Relaxed surfaces of TiMn2Al5 (I4/mmm)

Miller indices refer to the conventional cell with roughly a = 3.9 Å, c = 15.3 Å. A slab's termination, or an adsorbate's site, needn't be the most stable one. Unless it was free, the lattice is the bulk crystal's, which may come from another functional.

A (001) slab (10 Al, 4 Mn and 2 Ti atoms, net moment 10.8 μB), relaxed in r2SCAN with the first 8 atoms held:
16
Lattice="3.894 0 0 0 3.894 0 0 0 27.9812" pbc="T T F"
Al 1.947 0 6.106
Al 0 1.947 6.106
Mn 0 0 7.764
Mn 1.947 1.947 7.886
Al 1.947 0 9.638
Al 0 1.947 9.638
Al 0 0 11.711
Ti 1.947 1.947 11.711
Al 1.947 0 13.775
Al 0 1.947 13.775
Mn 1.947 1.947 15.457
Mn 0 0 15.683
Al 1.947 0 17.366
Al 0 1.947 17.366
Ti 0 0 19.332
Al 1.947 1.947 19.432

A (001) slab with Cl added as an adsorbate (40 Al, 1 Cl, 16 Mn and 8 Ti atoms, net moment 41.9 μB), relaxed in r2SCAN with the first 32 atoms held:
65
Lattice="7.788 0 0 0 7.788 0 0 0 27.9812" pbc="T T F"
Al 1.947 1.947 6.074
Al 5.841 1.947 6.074
Al 1.947 5.841 6.074
Al 5.841 5.841 6.074
Ti 0 0 6.17
Ti 3.894 0 6.17
Ti 0 3.894 6.17
Ti 3.894 3.894 6.17
Al 1.947 0 8.141
Al 5.841 0 8.141
Al 0 1.947 8.141
Al 3.894 1.947 8.141
Al 1.947 3.894 8.141
Al 5.841 3.894 8.141
Al 0 5.841 8.141
Al 3.894 5.841 8.141
Mn 0 0 9.838
Mn 3.894 0 9.838
Mn 0 3.894 9.838
Mn 3.894 3.894 9.838
Mn 1.947 1.947 10.032
Mn 5.841 1.947 10.032
Mn 1.947 5.841 10.032
Mn 5.841 5.841 10.032
Al 1.947 0 11.711
Al 5.841 0 11.711
Al 0 1.947 11.711
Al 3.894 1.947 11.711
Al 1.947 3.894 11.711
Al 5.841 3.894 11.711
Al 0 5.841 11.711
Al 3.894 5.841 11.711
Al 0 0 13.779
Al 3.892 0.002 13.783
Ti 1.946 1.946 13.77
Ti 5.84 1.946 13.777
Al 0.002 3.892 13.783
Al 3.892 3.892 13.787
Ti 1.946 5.84 13.777
Ti 5.842 5.842 13.779
Al 1.944 0.01 15.849
Al 0.01 1.944 15.849
Al 5.85 3.888 15.84
Al 3.888 5.85 15.84
Al 5.848 0.003 15.855
Al 3.889 1.948 15.865
Al 1.948 3.889 15.865
Al 0.003 5.848 15.855
Mn 1.941 1.941 17.628
Mn 5.862 1.95 17.592
Mn 5.829 5.829 17.565
Mn 1.95 5.862 17.592
Mn 0.012 0.012 17.711
Mn 3.873 0.006 17.728
Mn 0.006 3.873 17.728
Mn 3.915 3.915 17.688
Al 3.942 1.979 19.316
Al 1.979 3.942 19.316
Al 7.765 5.833 19.3
Al 5.833 7.765 19.3
Al 7.783 1.928 19.378
Al 5.841 3.901 19.369
Al 3.901 5.841 19.369
Al 1.928 7.783 19.378
Cl 1.06 1.06 21.344

A (001) slab with Cl added as an adsorbate (40 Al, 1 Cl, 16 Mn and 8 Ti atoms, net moment 42.4 μB), relaxed in r2SCAN with the first 32 atoms held:
65
Lattice="7.788 0 0 0 7.788 0 0 0 27.9812" pbc="T T F"
Al 1.947 1.947 6.074
Al 5.841 1.947 6.074
Al 1.947 5.841 6.074
Al 5.841 5.841 6.074
Ti 0 0 6.17
Ti 3.894 0 6.17
Ti 0 3.894 6.17
Ti 3.894 3.894 6.17
Al 1.947 0 8.141
Al 5.841 0 8.141
Al 0 1.947 8.141
Al 3.894 1.947 8.141
Al 1.947 3.894 8.141
Al 5.841 3.894 8.141
Al 0 5.841 8.141
Al 3.894 5.841 8.141
Mn 0 0 9.838
Mn 3.894 0 9.838
Mn 0 3.894 9.838
Mn 3.894 3.894 9.838
Mn 1.947 1.947 10.032
Mn 5.841 1.947 10.032
Mn 1.947 5.841 10.032
Mn 5.841 5.841 10.032
Al 1.947 0 11.711
Al 5.841 0 11.711
Al 0 1.947 11.711
Al 3.894 1.947 11.711
Al 1.947 3.894 11.711
Al 5.841 3.894 11.711
Al 0 5.841 11.711
Al 3.894 5.841 11.711
Al 0.005 0 13.782
Al 3.889 0 13.782
Ti 1.947 1.947 13.768
Ti 5.841 1.944 13.776
Al 0.005 3.894 13.789
Al 3.889 3.894 13.789
Ti 1.947 5.841 13.768
Ti 5.841 5.844 13.776
Al 5.841 0 15.847
Al 5.841 3.894 15.826
Al 1.947 0 15.865
Al 0.018 1.937 15.853
Al 3.876 1.937 15.853
Al 1.947 3.894 15.869
Al 0.018 5.851 15.853
Al 3.876 5.851 15.853
Mn 5.841 1.949 17.542
Mn 5.841 5.839 17.542
Mn 0.02 0 17.742
Mn 3.874 0 17.742
Mn 1.947 1.933 17.657
Mn 3.898 3.894 17.68
Mn 7.784 3.894 17.68
Mn 1.947 5.855 17.657
Al 5.841 0 19.321
Al 3.939 1.975 19.322
Al 7.743 1.975 19.322
Al 5.841 3.894 19.336
Al 3.939 5.813 19.322
Al 7.743 5.813 19.322
Al 1.947 3.894 19.393
Al 1.947 0 19.456
Cl 1.947 0 21.631

A (001) slab with Cl added as an adsorbate (40 Al, 1 Cl, 16 Mn and 8 Ti atoms, net moment 44.1 μB), relaxed in r2SCAN with the first 32 atoms held:
65
Lattice="7.788 0 0 0 7.788 0 0 0 27.9812" pbc="T T F"
Al 1.947 0 6.106
Al 5.841 0 6.106
Al 0 1.947 6.106
Al 3.894 1.947 6.106
Al 1.947 3.894 6.106
Al 5.841 3.894 6.106
Al 0 5.841 6.106
Al 3.894 5.841 6.106
Mn 0 0 7.764
Mn 3.894 0 7.764
Mn 0 3.894 7.764
Mn 3.894 3.894 7.764
Mn 1.947 1.947 7.886
Mn 5.841 1.947 7.886
Mn 1.947 5.841 7.886
Mn 5.841 5.841 7.886
Al 1.947 0 9.638
Al 5.841 0 9.638
Al 0 1.947 9.638
Al 3.894 1.947 9.638
Al 1.947 3.894 9.638
Al 5.841 3.894 9.638
Al 0 5.841 9.638
Al 3.894 5.841 9.638
Al 0 0 11.711
Al 3.894 0 11.711
Ti 1.947 1.947 11.711
Ti 5.841 1.947 11.711
Al 0 3.894 11.711
Al 3.894 3.894 11.711
Ti 1.947 5.841 11.711
Ti 5.841 5.841 11.711
Al 1.948 0 13.766
Al 5.84 0 13.766
Al 0 1.948 13.766
Al 3.894 1.948 13.777
Al 1.948 3.894 13.777
Al 5.84 3.894 13.777
Al 0 5.84 13.766
Al 3.894 5.84 13.777
Mn 1.936 1.936 15.466
Mn 5.852 1.936 15.466
Mn 1.936 5.852 15.466
Mn 5.852 5.852 15.466
Mn 0 0 15.687
Mn 3.894 0 15.674
Mn 0 3.894 15.674
Mn 3.894 3.894 15.667
Al 3.894 1.948 17.349
Al 1.948 3.894 17.349
Al 5.84 3.894 17.349
Al 3.894 5.84 17.349
Al 1.947 0 17.382
Al 5.841 0 17.382
Al 0 1.947 17.382
Al 0 5.841 17.382
Ti 3.894 0 19.328
Ti 0 3.894 19.328
Ti 3.894 3.894 19.32
Al 1.972 1.972 19.418
Al 5.816 1.972 19.418
Al 1.972 5.816 19.418
Al 5.816 5.816 19.418
Ti 0 0 19.576
Cl 0 0 21.814

A (001) slab (40 Al, 16 Mn and 8 Ti atoms, net moment 43.3 μB), relaxed in r2SCAN with the first 32 atoms held:
64
Lattice="7.788 0 0 0 7.788 0 0 0 27.9812" pbc="T T F"
Al 1.947 1.947 6.074
Al 5.841 1.947 6.074
Al 1.947 5.841 6.074
Al 5.841 5.841 6.074
Ti 0 0 6.17
Ti 3.894 0 6.17
Ti 0 3.894 6.17
Ti 3.894 3.894 6.17
Al 1.947 0 8.141
Al 5.841 0 8.141
Al 0 1.947 8.141
Al 3.894 1.947 8.141
Al 1.947 3.894 8.141
Al 5.841 3.894 8.141
Al 0 5.841 8.141
Al 3.894 5.841 8.141
Mn 0 0 9.838
Mn 3.894 0 9.838
Mn 0 3.894 9.838
Mn 3.894 3.894 9.838
Mn 1.947 1.947 10.032
Mn 5.841 1.947 10.032
Mn 1.947 5.841 10.032
Mn 5.841 5.841 10.032
Al 1.947 0 11.711
Al 5.841 0 11.711
Al 0 1.947 11.711
Al 3.894 1.947 11.711
Al 1.947 3.894 11.711
Al 5.841 3.894 11.711
Al 0 5.841 11.711
Al 3.894 5.841 11.711
Al 0 0 13.785
Al 3.894 0 13.785
Ti 1.946 1.946 13.77
Ti 5.842 1.948 13.771
Al 0 3.894 13.785
Al 3.894 3.894 13.784
Ti 1.948 5.842 13.771
Ti 5.841 5.841 13.771
Al 1.948 0.001 15.849
Al 0.001 1.948 15.849
Al 3.895 1.948 15.85
Al 1.948 3.895 15.85
Al 5.842 3.895 15.849
Al 3.895 5.842 15.849
Al 5.842 0.001 15.85
Al 0.001 5.842 15.85
Mn 1.948 1.948 17.602
Mn 5.843 1.948 17.601
Mn 1.948 5.843 17.601
Mn 5.842 5.842 17.601
Mn 0.001 0.001 17.718
Mn 3.895 0 17.717
Mn 0 3.895 17.717
Mn 3.897 3.897 17.715
Al 1.948 0.001 19.377
Al 5.842 0.001 19.377
Al 0.001 1.948 19.377
Al 3.896 1.949 19.374
Al 1.949 3.896 19.374
Al 5.842 3.896 19.377
Al 0.001 5.842 19.377
Al 3.896 5.842 19.377
